Relaxed structures from a DFT study of Fe on Al's site at the I2 stacking fault on (0001) in AlN (P63mc)

They can include metastable forms and reference structures, such as a clean host or a free molecule. Learned potentials proposed many of the starting structures, and made any amorphous part.

A guest at one site (Al119FeN120, net moment 5 μB), relaxed in r2SCAN:
240
Lattice="9.3213 -5.3817 0 0 10.7633 0 -1.5536 -0.8969 24.9637" pbc="T T T"
N 4.66 -2.692 1.868
N 7.766 -2.69 1.868
N 0 0 1.868
N 3.107 -0.006 1.874
N 6.213 0 1.868
N 1.548 2.694 1.874
N 4.665 2.694 1.874
N 7.768 2.691 1.868
N -0.001 5.382 1.868
N 3.107 5.382 1.868
N 6.214 5.382 1.868
N 1.553 8.072 1.868
Al 6.214 -3.588 2.463
Al 1.552 -0.899 2.466
Al 4.662 -0.899 2.466
Al 7.767 -0.897 2.464
Al -0.003 1.794 2.466
Al 3.107 1.794 2.457
Al 6.216 1.794 2.466
Al 1.552 4.487 2.466
Al 4.661 4.487 2.466
Al 7.767 4.485 2.464
Al 0 7.176 2.463
Al 3.107 7.176 2.464
N 6.214 -3.588 4.359
N 1.552 -0.897 4.361
N 4.661 -0.897 4.361
N 7.767 -0.897 4.359
N -0.002 1.794 4.361
N 3.107 1.794 4.356
N 6.215 1.794 4.361
N 1.553 4.486 4.361
N 4.66 4.486 4.361
N 7.767 4.485 4.359
N 0 7.176 4.359
N 3.107 7.176 4.359
Al 4.66 -2.691 4.955
Al 7.767 -2.691 4.955
Al -0.001 0 4.955
Al 3.107 0.001 4.953
Al 6.214 0 4.955
Al 1.553 2.691 4.953
Al 4.66 2.691 4.953
Al 7.768 2.691 4.955
Al -0.001 5.382 4.955
Al 3.107 5.382 4.955
Al 6.214 5.382 4.955
Al 1.553 8.072 4.955
N 3.107 0 6.849
N 1.553 2.691 6.849
N 4.66 2.691 6.849
N 4.66 -2.691 6.85
N 7.767 -2.69 6.85
N -0.001 0 6.85
N 6.214 0 6.85
N 7.767 2.691 6.85
N -0.001 5.382 6.85
N 3.107 5.382 6.85
N 6.214 5.382 6.85
N 1.553 8.072 6.85
Al 6.214 -3.588 7.445
Al 1.553 -0.897 7.445
Al 4.66 -0.897 7.445
Al 7.767 -0.897 7.445
Al 0 1.794 7.445
Al 3.107 1.794 7.444
Al 6.214 1.794 7.445
Al 1.553 4.485 7.445
Al 4.66 4.485 7.445
Al 7.767 4.485 7.445
Al -0.001 7.176 7.445
Al 3.107 7.176 7.445
N 6.214 -3.587 9.341
N 1.553 -0.897 9.341
N 4.66 -0.897 9.34
N 7.767 -0.897 9.341
N 0 1.794 9.341
N 3.107 1.794 9.34
N 6.214 1.794 9.34
N 1.553 4.485 9.34
N 4.66 4.485 9.34
N 7.767 4.485 9.341
N -0.001 7.176 9.341
N 3.107 7.176 9.341
Al 4.66 -2.69 9.936
Al 7.767 -2.691 9.936
Al 0 0 9.936
Al 3.107 0 9.936
Al 6.214 0 9.935
Al 1.553 2.691 9.936
Al 4.66 2.691 9.935
Al 7.767 2.691 9.936
Al 0 5.382 9.936
Al 3.107 5.382 9.935
Al 6.214 5.382 9.936
Al 1.553 8.073 9.936
N 4.66 -2.69 11.844
N 7.767 -2.691 11.844
N 0 0 11.844
N 3.106 0 11.844
N 6.214 0 11.844
N 1.553 2.691 11.844
N 4.66 2.691 11.844
N 7.767 2.691 11.844
N -0.001 5.382 11.844
N 3.107 5.382 11.844
N 6.214 5.382 11.844
N 1.553 8.073 11.844
Al 7.767 -4.484 12.451
Al 3.106 -1.794 12.451
Al 6.214 -1.794 12.451
Al 1.553 0.897 12.452
Al 4.66 0.897 12.451
Al 7.767 0.897 12.451
Al -0.001 3.588 12.451
Al 3.107 3.588 12.451
Al 6.214 3.588 12.451
Al 1.553 6.279 12.451
Al 4.66 6.279 12.451
Al -0.001 8.97 12.451
N 7.767 -4.484 14.359
N 3.106 -1.794 14.359
N 6.214 -1.794 14.358
N 1.553 0.897 14.359
N 4.66 0.897 14.359
N 7.767 0.897 14.358
N -0.001 3.588 14.359
N 3.107 3.588 14.359
N 6.214 3.588 14.358
N 1.553 6.279 14.358
N 4.66 6.279 14.358
N -0.001 8.97 14.359
Al 6.213 -3.587 14.965
Al 1.553 -0.897 14.965
Al 4.661 -0.897 14.964
Al 7.767 -0.897 14.965
Al -0.001 1.794 14.965
Al 3.107 1.794 14.965
Al 6.214 1.794 14.964
Al 1.553 4.486 14.964
Al 4.661 4.485 14.964
Al 7.767 4.485 14.964
Al -0.001 7.175 14.964
Al 3.106 7.175 14.965
N 6.213 -3.587 16.859
N 1.553 -0.897 16.861
N 4.661 -0.897 16.859
N 7.766 -0.896 16.859
N -0.001 1.794 16.861
N 3.107 1.794 16.861
N 6.214 1.795 16.859
N 1.553 4.486 16.859
N 4.661 4.485 16.859
N 7.766 4.484 16.859
N -0.001 7.175 16.859
N 3.106 7.175 16.859
Al 7.765 -4.486 17.453
Al 3.108 -1.795 17.453
Al 6.214 -1.794 17.456
Al 1.553 0.897 17.454
Al 4.662 0.896 17.453
Al 7.767 0.897 17.455
Al -0.001 3.59 17.453
Al 3.107 3.59 17.453
Al 6.213 3.588 17.456
Al 1.553 6.279 17.456
Al 4.66 6.279 17.455
Al -0.002 8.969 17.453
N 7.764 -4.487 19.347
N 3.11 -1.795 19.347
N 4.664 0.895 19.347
N 0 3.592 19.347
N 3.106 3.592 19.347
N -0.004 8.968 19.347
N 6.215 -1.794 19.353
N 1.553 0.897 19.354
N 7.767 0.897 19.351
N 6.212 3.587 19.353
N 1.553 6.28 19.353
N 4.66 6.279 19.351
Al 6.213 -3.588 19.948
Al 1.553 -0.903 19.936
Al 4.661 -0.897 19.947
Al 7.767 -0.896 19.948
Al -0.006 1.797 19.936
Al 3.112 1.797 19.936
Al 6.214 1.794 19.948
Al 1.553 4.486 19.947
Al 4.66 4.486 19.948
Al 7.767 4.484 19.947
Al -0.001 7.175 19.948
Al 3.107 7.175 19.948
N 6.206 -3.587 21.845
N 1.553 -0.962 21.824
N 4.661 -0.897 21.845
N 7.763 -0.89 21.845
N -0.057 1.826 21.824
N 3.163 1.826 21.824
N 6.222 1.795 21.845
N 1.553 4.485 21.845
N 4.665 4.491 21.845
N 7.767 4.485 21.845
N -0.004 7.168 21.845
N 3.11 7.168 21.845
Al 7.754 -4.487 22.443
Al 3.115 -1.804 22.443
Al 6.215 -1.794 22.44
Fe 1.553 0.897 22.438
Al 4.673 0.895 22.443
Al 7.767 0.897 22.443
Al -0.005 3.6 22.443
Al 3.111 3.6 22.443
Al 6.213 3.587 22.44
Al 1.553 6.28 22.44
Al 4.66 6.279 22.443
Al -0.009 8.959 22.443
N 7.765 -4.484 24.34
N 3.107 -1.796 24.34
N 6.213 -1.793 24.338
N 4.662 0.897 24.34
N 7.767 0.897 24.34
N -0.002 3.59 24.34
N 3.108 3.59 24.34
N 6.214 3.588 24.338
N 1.553 6.278 24.338
N 4.66 6.279 24.34
N -0.001 8.968 24.34
N 1.553 0.897 24.401
Al 6.212 -3.587 24.936
Al 1.553 -0.908 24.944
Al 4.66 -0.897 24.936
Al 7.765 -0.896 24.936
Al -0.011 1.8 24.944
Al 3.117 1.8 24.944
Al 6.216 1.795 24.936
Al 1.553 4.484 24.935
Al 4.662 4.486 24.936
Al 7.768 4.485 24.936
Al -0.001 7.174 24.936
Al 3.107 7.174 24.936

A guest at one site (Al119FeN120, net moment 5 μB), relaxed in r2SCAN:
240
Lattice="9.3213 -5.3817 0 0 10.7633 0 -1.5536 -0.8969 24.9637" pbc="T T T"
N 4.661 -2.69 1.865
N 7.769 -2.691 1.865
N 0.001 0 1.865
N 3.108 0 1.865
N 6.215 0 1.864
N 1.554 2.691 1.865
N 4.661 2.691 1.864
N 7.768 2.691 1.865
N 0.001 5.382 1.865
N 3.108 5.382 1.864
N 6.215 5.382 1.865
N 1.554 8.073 1.865
Al 6.215 -3.588 2.459
Al 1.554 -0.897 2.46
Al 4.661 -0.897 2.46
Al 7.769 -0.897 2.459
Al 0.001 1.794 2.46
Al 3.108 1.794 2.46
Al 6.215 1.794 2.459
Al 1.554 4.485 2.46
Al 4.661 4.485 2.459
Al 7.768 4.485 2.459
Al 0.001 7.176 2.459
Al 3.108 7.176 2.459
N 6.215 -3.588 4.355
N 1.554 -0.897 4.356
N 4.662 -0.897 4.356
N 7.769 -0.897 4.355
N 0.001 1.794 4.356
N 3.108 1.794 4.356
N 6.215 1.794 4.355
N 1.554 4.485 4.356
N 4.661 4.485 4.355
N 7.768 4.485 4.356
N 0.001 7.176 4.355
N 3.108 7.176 4.355
Al 4.662 -2.691 4.95
Al 6.215 0 4.95
Al 7.768 2.691 4.95
Al 0 5.382 4.95
Al 3.108 5.382 4.95
Al 6.214 5.382 4.95
Al 7.768 -2.69 4.95
Al 0.001 0 4.95
Al 3.108 0 4.95
Al 1.554 2.691 4.95
Al 4.662 2.691 4.95
Al 1.554 8.072 4.95
N 4.662 -2.692 6.845
N 7.768 -2.69 6.846
N 0 0 6.847
N 3.108 0 6.847
N 6.216 0 6.845
N 1.554 2.692 6.847
N 4.662 2.691 6.846
N 7.768 2.69 6.845
N 0 5.383 6.845
N 3.109 5.383 6.845
N 6.214 5.382 6.845
N 1.554 8.072 6.846
Al 6.215 -3.588 7.442
Al 1.554 -0.898 7.44
Al 4.664 -0.898 7.438
Al 7.769 -0.897 7.442
Al 0 1.795 7.44
Al 3.109 1.795 7.44
Al 6.215 1.794 7.442
Al 1.554 4.488 7.438
Al 4.661 4.485 7.442
Al 7.766 4.484 7.438
Al 0 7.176 7.442
Al 3.108 7.176 7.442
N 6.216 -3.589 9.339
N 1.554 -0.897 9.337
N 4.667 -0.9 9.332
N 7.77 -0.897 9.339
N 0.001 1.794 9.337
N 3.108 1.794 9.337
N 6.214 1.793 9.339
N 1.554 4.491 9.332
N 4.66 4.485 9.339
N 7.763 4.482 9.332
N 0 7.177 9.339
N 3.108 7.177 9.339
Al 4.663 -2.691 9.935
Al 7.769 -2.691 9.935
Al -0.003 -0.002 9.922
Al 3.112 -0.002 9.922
Al 6.216 -0.001 9.935
Al 1.554 2.696 9.922
Al 4.661 2.691 9.935
Al 7.767 2.691 9.935
Al 0.001 5.384 9.935
Al 3.107 5.384 9.935
Al 6.214 5.381 9.935
Al 1.554 8.073 9.935
N 4.666 -2.696 11.844
N 7.767 -2.69 11.845
N -0.051 -0.029 11.824
N 3.159 -0.029 11.824
N 6.222 -0.001 11.844
N 4.663 2.692 11.845
N 7.764 2.686 11.844
N 1.554 2.75 11.824
N -0.002 5.389 11.844
N 3.11 5.389 11.844
N 6.208 5.381 11.844
N 1.554 8.071 11.845
Al 7.756 -4.481 12.454
Al 3.111 -1.806 12.454
Al 6.214 -1.793 12.452
Fe 1.554 0.897 12.452
Al 4.674 0.901 12.454
Al 7.768 0.897 12.453
Al -0.008 3.597 12.454
Al 3.117 3.597 12.454
Al 6.216 3.589 12.452
Al 1.554 6.278 12.452
Al 4.661 6.279 12.453
Al -0.003 8.957 12.454
N 7.766 -4.483 14.362
N 3.108 -1.796 14.362
N 6.214 -1.793 14.362
N 1.554 0.897 14.43
N 4.664 0.898 14.362
N 7.768 0.897 14.362
N -0.001 3.589 14.362
N 3.11 3.589 14.362
N 6.216 3.589 14.362
N 1.554 6.278 14.362
N 4.661 6.279 14.362
N 0 8.967 14.362
Al 6.213 -3.587 14.97
Al 1.554 -0.907 14.976
Al 4.66 -0.896 14.969
Al 7.767 -0.895 14.97
Al -0.008 1.799 14.976
Al 3.116 1.799 14.976
Al 6.217 1.795 14.97
Al 1.554 4.484 14.969
Al 4.663 4.486 14.97
Al 7.769 4.486 14.969
Al 0.001 7.174 14.97
Al 3.108 7.174 14.97
N 6.214 -3.587 16.865
N 1.554 -0.903 16.872
N 4.661 -0.896 16.865
N 7.768 -0.896 16.865
N -0.005 1.797 16.872
N 3.113 1.797 16.872
N 6.216 1.795 16.865
N 1.554 4.484 16.865
N 4.662 4.486 16.865
N 7.769 4.485 16.865
N 0.001 7.175 16.865
N 3.108 7.175 16.865
Al 7.767 -4.484 17.462
Al 3.109 -1.795 17.462
Al 6.215 -1.793 17.46
Al 1.554 0.897 17.453
Al 4.663 0.897 17.462
Al 7.768 0.897 17.461
Al 0 3.59 17.462
Al 3.109 3.59 17.462
Al 6.215 3.588 17.46
Al 1.554 6.278 17.46
Al 4.661 6.279 17.461
Al 0 8.968 17.462
N 7.767 -4.485 19.358
N 3.109 -1.794 19.358
N 6.215 -1.794 19.356
N 1.554 0.897 19.352
N 4.663 0.897 19.358
N 7.769 0.897 19.356
N 0.001 3.589 19.358
N 3.108 3.589 19.358
N 6.215 3.588 19.356
N 1.554 6.279 19.356
N 4.661 6.279 19.356
N 0 8.969 19.358
Al 1.554 -0.896 19.949
Al 0.001 1.794 19.949
Al 3.107 1.794 19.949
Al 6.215 -3.587 19.952
Al 4.662 -0.897 19.952
Al 7.768 -0.896 19.952
Al 6.215 1.794 19.952
Al 1.554 4.486 19.952
Al 4.662 4.485 19.952
Al 7.768 4.485 19.952
Al 0.001 7.176 19.952
Al 3.108 7.176 19.952
N 6.215 -3.587 21.848
N 1.554 -0.897 21.846
N 4.662 -0.897 21.848
N 7.768 -0.897 21.847
N 0.001 1.794 21.846
N 3.108 1.794 21.846
N 6.215 1.794 21.847
N 1.554 4.485 21.848
N 4.662 4.485 21.847
N 7.768 4.485 21.848
N 0.001 7.176 21.848
N 3.108 7.176 21.847
Al 7.769 -4.484 22.442
Al 3.108 -1.793 22.441
Al 6.215 -1.794 22.442
Al 1.554 0.897 22.441
Al 4.661 0.897 22.441
Al 7.769 0.897 22.442
Al 0.001 3.588 22.442
Al 3.108 3.588 22.441
Al 6.215 3.588 22.442
Al 1.554 6.279 22.442
Al 4.661 6.279 22.442
Al 0.001 8.97 22.442
N 7.769 -4.484 24.338
N 3.108 -1.794 24.337
N 6.215 -1.794 24.338
N 1.554 0.897 24.337
N 4.661 0.897 24.337
N 7.769 0.897 24.338
N 0.001 3.588 24.338
N 3.108 3.588 24.337
N 6.215 3.588 24.338
N 1.554 6.279 24.338
N 4.661 6.279 24.338
N 0.001 8.97 24.338
Al 6.215 -3.588 24.933
Al 1.554 -0.897 24.932
Al 4.661 -0.897 24.932
Al 7.769 -0.897 24.932
Al 0.001 1.794 24.932
Al 3.108 1.794 24.932
Al 6.215 1.794 24.932
Al 1.554 4.485 24.932
Al 4.661 4.485 24.933
Al 7.769 4.485 24.933
Al 0.001 7.176 24.933
Al 3.108 7.176 24.933

A guest at one site (Al119FeN120, net moment 5 μB), relaxed in r2SCAN:
240
Lattice="9.3213 -5.3817 0 0 10.7633 0 -1.5536 -0.8969 24.9637" pbc="T T T"
N 4.66 -2.691 1.863
N 7.768 -2.691 1.864
N 0 0 1.865
N 3.107 0 1.864
N 6.214 0 1.863
N 1.553 2.691 1.864
N 4.661 2.691 1.863
N 7.768 2.691 1.864
N 0 5.381 1.863
N 3.107 5.381 1.863
N 6.214 5.381 1.864
N 1.554 8.072 1.864
Al 6.214 -3.588 2.458
Al 1.554 -0.897 2.459
Al 4.661 -0.897 2.458
Al 7.768 -0.897 2.458
Al 0 1.794 2.459
Al 3.108 1.794 2.458
Al 6.214 1.793 2.458
Al 1.553 4.485 2.458
Al 4.66 4.484 2.458
Al 7.768 4.484 2.459
Al 0 7.175 2.458
Al 3.107 7.175 2.458
N 6.213 -3.587 4.353
N 1.554 -0.897 4.356
N 4.661 -0.898 4.354
N 7.768 -0.896 4.354
N 0 1.794 4.356
N 3.108 1.794 4.353
N 6.213 1.793 4.354
N 1.553 4.485 4.354
N 4.66 4.484 4.354
N 7.767 4.484 4.356
N 0 7.174 4.353
N 3.108 7.175 4.354
Al 7.766 -2.69 4.948
Al 0 0 4.949
Al 3.109 0.001 4.948
Al 1.555 2.692 4.948
Al 7.768 2.689 4.948
Al 6.212 5.383 4.948
Al 1.553 8.07 4.948
Al 4.66 -2.691 4.951
Al 6.214 0 4.95
Al 4.661 2.691 4.951
Al 0 5.381 4.951
Al 3.107 5.381 4.95
N 4.659 -2.69 6.847
N 7.764 -2.689 6.842
N 0 0 6.849
N 3.11 0.002 6.842
N 6.214 0 6.846
N 1.557 2.692 6.842
N 4.662 2.691 6.847
N 7.768 2.687 6.842
N 0 5.38 6.847
N 3.107 5.381 6.846
N 6.211 5.384 6.842
N 1.553 8.068 6.842
Al 6.213 -3.587 7.441
Al 1.559 -0.9 7.431
Al 4.661 -0.896 7.443
Al 7.767 -0.897 7.443
Al 0 1.8 7.431
Al 3.108 1.794 7.441
Al 6.214 1.793 7.443
Al 1.554 4.485 7.443
Al 4.66 4.485 7.443
Al 7.762 4.481 7.431
Al 0 7.174 7.441
Al 3.107 7.174 7.443
N 6.213 -3.587 9.339
N 1.607 -0.928 9.32
N 4.668 -0.897 9.34
N 7.764 -0.891 9.34
N 3.108 1.794 9.339
N 6.21 1.788 9.34
N 0 1.856 9.32
N 1.557 4.491 9.34
N 4.653 4.484 9.34
N 7.714 4.454 9.32
N 0 7.174 9.339
N 3.111 7.169 9.34
Al 4.659 -2.69 9.935
Al 7.758 -2.682 9.939
Fe 0 0 9.941
Al 3.12 0.003 9.939
Al 6.214 0 9.938
Al 1.563 2.7 9.939
Al 4.662 2.692 9.936
Al 7.764 2.678 9.939
Al 0 5.38 9.936
Al 3.107 5.382 9.938
Al 6.201 5.385 9.939
Al 1.557 8.06 9.939
N 4.659 -2.69 11.846
N 7.765 -2.69 11.848
N 3.109 0.001 11.848
N 6.214 0 11.848
N 1.556 2.692 11.848
N 4.662 2.691 11.846
N 7.768 2.688 11.848
N 0 5.38 11.846
N 3.107 5.382 11.848
N 6.212 5.383 11.848
N 1.553 8.07 11.848
N 0 0 11.915
Al 7.759 -4.48 12.464
Al 3.106 -1.793 12.454
Al 6.212 -1.793 12.456
Al 1.562 0.902 12.464
Al 4.663 0.898 12.456
Al 7.768 0.894 12.456
Al 0 3.586 12.454
Al 3.11 3.589 12.456
Al 6.215 3.588 12.454
Al 1.553 6.276 12.456
Al 4.659 6.28 12.456
Al 0 8.959 12.464
N 7.763 -4.482 14.372
N 3.106 -1.794 14.363
N 6.213 -1.794 14.364
N 1.559 0.9 14.372
N 4.662 0.898 14.364
N 7.768 0.895 14.364
N 0 3.587 14.363
N 3.109 3.588 14.364
N 6.215 3.588 14.363
N 1.553 6.277 14.364
N 4.66 6.28 14.364
N 0 8.964 14.372
Al 6.211 -3.586 14.974
Al 1.553 -0.897 14.971
Al 4.66 -0.896 14.97
Al 7.768 -0.899 14.97
Al 0 1.793 14.971
Al 3.11 1.795 14.974
Al 6.216 1.794 14.97
Al 1.554 4.483 14.97
Al 4.662 4.486 14.97
Al 7.768 4.485 14.971
Al 0 7.172 14.974
Al 3.106 7.176 14.97
N 6.213 -3.587 16.868
N 1.554 -0.897 16.867
N 4.66 -0.897 16.866
N 7.768 -0.898 16.866
N 0 1.794 16.867
N 3.109 1.795 16.868
N 6.215 1.794 16.866
N 1.554 4.484 16.866
N 4.661 4.485 16.866
N 7.768 4.484 16.867
N 0 7.173 16.868
N 3.107 7.175 16.866
Al 7.767 -4.485 17.46
Al 3.107 -1.794 17.461
Al 6.214 -1.794 17.461
Al 1.554 0.897 17.46
Al 4.662 0.897 17.461
Al 7.768 0.896 17.461
Al 0 3.587 17.461
Al 3.108 3.588 17.461
Al 6.214 3.588 17.461
Al 1.554 6.278 17.461
Al 4.66 6.279 17.461
Al 0 8.969 17.46
N 7.768 -4.485 19.356
N 3.107 -1.794 19.356
N 6.214 -1.794 19.357
N 1.554 0.897 19.356
N 4.661 0.897 19.357
N 7.768 0.896 19.357
N 0 3.588 19.356
N 3.107 3.588 19.357
N 6.214 3.587 19.356
N 1.554 6.278 19.357
N 4.66 6.278 19.357
N 0 8.969 19.356
Al 6.214 -3.588 19.951
Al 1.554 -0.897 19.951
Al 4.661 -0.897 19.951
Al 7.768 -0.897 19.952
Al 0 1.794 19.951
Al 3.107 1.794 19.951
Al 6.214 1.794 19.952
Al 1.554 4.484 19.951
Al 4.661 4.485 19.951
Al 7.768 4.485 19.951
Al 0 7.175 19.951
Al 3.107 7.175 19.951
N 6.214 -3.588 21.847
N 1.554 -0.897 21.847
N 4.661 -0.897 21.847
N 7.768 -0.897 21.847
N 0 1.794 21.847
N 3.107 1.794 21.847
N 6.214 1.794 21.847
N 1.554 4.484 21.847
N 4.661 4.484 21.847
N 7.768 4.484 21.847
N 0 7.175 21.847
N 3.107 7.175 21.847
Al 7.768 -4.485 22.441
Al 3.107 -1.794 22.441
Al 6.214 -1.794 22.441
Al 1.554 0.897 22.441
Al 4.661 0.897 22.441
Al 7.768 0.897 22.442
Al 0 3.587 22.441
Al 3.107 3.588 22.441
Al 6.214 3.588 22.442
Al 1.553 6.278 22.441
Al 4.661 6.278 22.442
Al 0 8.969 22.441
N 7.768 -4.485 24.337
N 3.107 -1.794 24.337
N 6.214 -1.794 24.337
N 1.553 0.897 24.337
N 4.661 0.897 24.337
N 7.768 0.897 24.337
N 0 3.587 24.337
N 3.107 3.588 24.337
N 6.214 3.588 24.337
N 1.553 6.278 24.337
N 4.661 6.278 24.337
N 0 8.969 24.337
Al 6.214 -3.588 24.932
Al 1.553 -0.897 24.932
Al 4.661 -0.897 24.932
Al 7.768 -0.897 24.931
Al 0 1.794 24.932
Al 3.107 1.794 24.931
Al 6.214 1.794 24.932
Al 1.554 4.484 24.932
Al 4.661 4.484 24.932
Al 7.768 4.485 24.932
Al 0 7.175 24.932
Al 3.107 7.175 24.931

A guest at one site (Al119FeN120, net moment 5 μB), relaxed in r2SCAN:
240
Lattice="9.3213 -5.3817 0 0 10.7633 0 -1.5536 -0.8969 24.9637" pbc="T T T"
N 4.661 -2.691 1.866
N 7.768 -2.691 1.866
N 0.001 0 1.866
N 3.108 0 1.865
N 6.215 0 1.865
N 1.554 2.691 1.865
N 4.661 2.691 1.865
N 7.768 2.691 1.865
N 0.001 5.382 1.866
N 3.108 5.382 1.865
N 6.215 5.382 1.865
N 1.554 8.073 1.866
Al 6.215 -3.588 2.46
Al 1.554 -0.897 2.46
Al 4.661 -0.897 2.46
Al 7.768 -0.897 2.46
Al 0.001 1.794 2.46
Al 3.108 1.794 2.46
Al 6.215 1.794 2.46
Al 1.554 4.485 2.46
Al 4.661 4.485 2.46
Al 7.768 4.485 2.46
Al 0.001 7.176 2.46
Al 3.108 7.176 2.46
N 6.215 -3.588 4.356
N 1.554 -0.897 4.356
N 4.661 -0.897 4.356
N 7.768 -0.897 4.356
N 0.001 1.794 4.356
N 3.108 1.794 4.356
N 6.215 1.794 4.356
N 1.554 4.485 4.356
N 4.661 4.485 4.356
N 7.768 4.485 4.356
N 0.001 7.176 4.356
N 3.108 7.176 4.356
Al 4.661 -2.691 4.951
Al 7.768 -2.691 4.951
Al 0 0 4.951
Al 3.108 0 4.951
Al 6.215 0 4.951
Al 1.554 2.691 4.951
Al 4.661 2.691 4.951
Al 7.768 2.691 4.951
Al 0.001 5.382 4.951
Al 3.108 5.382 4.951
Al 6.215 5.382 4.951
Al 1.554 8.072 4.951
N 4.662 -2.691 6.846
N 7.768 -2.691 6.846
N 0 0 6.847
N 3.108 0 6.846
N 6.215 0 6.847
N 1.554 2.691 6.846
N 4.661 2.691 6.846
N 7.769 2.691 6.846
N 0.001 5.382 6.846
N 3.108 5.382 6.847
N 6.215 5.382 6.846
N 1.554 8.073 6.846
Al 6.215 -3.588 7.442
Al 1.554 -0.897 7.441
Al 4.661 -0.897 7.441
Al 7.769 -0.897 7.441
Al 0 1.794 7.441
Al 3.108 1.794 7.441
Al 6.215 1.794 7.441
Al 1.554 4.485 7.441
Al 4.661 4.485 7.441
Al 7.768 4.484 7.441
Al 0.001 7.176 7.442
Al 3.108 7.177 7.441
N 6.215 -3.588 9.339
N 1.554 -0.897 9.337
N 4.662 -0.897 9.337
N 7.771 -0.898 9.337
N 0.001 1.793 9.337
N 3.108 1.794 9.337
N 6.215 1.793 9.337
N 1.555 4.485 9.337
N 4.661 4.485 9.337
N 7.766 4.483 9.337
N 0.001 7.176 9.339
N 3.108 7.178 9.337
Al 4.661 -2.69 9.934
Al 7.769 -2.691 9.934
Al -0.002 -0.001 9.93
Al 3.108 -0.001 9.931
Al 6.217 -0.001 9.93
Al 1.554 2.691 9.931
Al 4.662 2.691 9.931
Al 7.768 2.69 9.934
Al 0.001 5.381 9.934
Al 3.108 5.384 9.93
Al 6.214 5.381 9.934
Al 1.554 8.073 9.934
N 4.662 -2.689 11.843
N 7.77 -2.692 11.843
N -0.005 -0.003 11.836
N 3.108 0 11.84
N 6.22 -0.003 11.836
N 1.554 2.691 11.84
N 4.661 2.691 11.84
N 7.767 2.69 11.843
N 0.002 5.381 11.843
N 3.108 5.388 11.836
N 6.213 5.381 11.843
N 1.554 8.074 11.843
Al 1.55 0.895 12.438
Al 4.665 0.895 12.438
Al 3.108 3.593 12.438
Al 7.767 -4.486 12.451
Al 3.108 -1.793 12.451
Al 6.217 -1.794 12.451
Al 7.77 0.896 12.451
Al 0.002 3.587 12.451
Al 6.214 3.587 12.451
Al 1.555 6.28 12.451
Al 4.661 6.28 12.451
Al -0.001 8.969 12.451
N 1.5 0.866 14.338
N 4.715 0.866 14.338
N 3.108 3.65 14.338
N 7.761 -4.487 14.36
N 3.108 -1.794 14.361
N 6.22 -1.8 14.36
N 7.776 0.895 14.36
N 0 3.588 14.361
N 6.215 3.588 14.361
N 1.552 6.286 14.36
N 4.663 6.286 14.36
N -0.005 8.964 14.36
Al 6.215 -3.588 14.968
Al 1.549 -0.909 14.968
Al 4.666 -0.909 14.968
Al 7.768 -0.897 14.967
Al -0.012 1.796 14.968
Fe 3.108 1.794 14.958
Al 6.227 1.796 14.968
Al 1.546 4.495 14.968
Al 4.669 4.495 14.968
Al 7.769 4.485 14.967
Al 0.001 7.176 14.968
Al 3.108 7.175 14.967
N 6.215 -3.588 16.864
N 1.553 -0.898 16.864
N 4.663 -0.898 16.864
N 7.769 -0.897 16.864
N -0.001 1.793 16.864
N 3.108 1.794 16.923
N 6.217 1.793 16.864
N 1.554 4.487 16.864
N 4.662 4.487 16.864
N 7.768 4.484 16.864
N 0.001 7.176 16.864
N 3.108 7.176 16.864
Al 7.766 -4.486 17.46
Al 3.108 -1.793 17.46
Al 6.216 -1.795 17.46
Al 1.545 0.892 17.467
Al 4.671 0.892 17.467
Al 7.77 0.896 17.46
Al 0.001 3.587 17.46
Al 3.108 3.599 17.467
Al 6.214 3.587 17.46
Al 1.554 6.281 17.46
Al 4.661 6.281 17.46
Al -0.001 8.968 17.46
N 7.767 -4.485 19.356
N 3.108 -1.794 19.356
N 6.215 -1.795 19.356
N 1.549 0.894 19.362
N 4.666 0.894 19.362
N 7.769 0.897 19.356
N 0.001 3.588 19.356
N 3.108 3.593 19.362
N 6.214 3.588 19.356
N 1.554 6.279 19.356
N 4.661 6.279 19.356
N 0 8.969 19.356
Al 3.108 1.794 19.946
Al 6.215 -3.588 19.952
Al 1.553 -0.899 19.954
Al 4.662 -0.899 19.954
Al 7.768 -0.897 19.952
Al -0.002 1.794 19.954
Al 6.217 1.794 19.954
Al 1.553 4.486 19.954
Al 4.662 4.486 19.954
Al 7.768 4.485 19.952
Al 0.001 7.176 19.952
Al 3.108 7.176 19.952
N 6.215 -3.588 21.848
N 1.554 -0.898 21.849
N 4.661 -0.898 21.849
N 7.768 -0.897 21.847
N 0 1.794 21.849
N 3.108 1.794 21.845
N 6.216 1.794 21.849
N 1.553 4.485 21.849
N 4.662 4.485 21.849
N 7.768 4.485 21.847
N 0.001 7.176 21.848
N 3.108 7.175 21.847
Al 7.768 -4.485 22.443
Al 3.108 -1.794 22.444
Al 6.215 -1.794 22.443
Al 1.555 0.897 22.441
Al 4.661 0.897 22.441
Al 7.769 0.897 22.443
Al 0 3.588 22.444
Al 3.108 3.587 22.441
Al 6.215 3.588 22.444
Al 1.554 6.279 22.443
Al 4.661 6.279 22.443
Al 0 8.969 22.443
N 7.768 -4.485 24.339
N 3.108 -1.794 24.339
N 6.215 -1.794 24.339
N 1.554 0.897 24.338
N 4.661 0.897 24.337
N 7.769 0.897 24.339
N 0 3.588 24.339
N 3.108 3.588 24.337
N 6.215 3.588 24.339
N 1.554 6.279 24.339
N 4.661 6.279 24.339
N 0 8.969 24.339
Al 6.215 -3.588 24.934
Al 1.554 -0.897 24.933
Al 4.661 -0.897 24.933
Al 7.768 -0.897 24.934
Al 0.001 1.794 24.933
Al 3.108 1.794 24.933
Al 6.215 1.794 24.933
Al 1.554 4.485 24.933
Al 4.661 4.485 24.933
Al 7.768 4.485 24.934
Al 0.001 7.176 24.934
Al 3.108 7.176 24.934
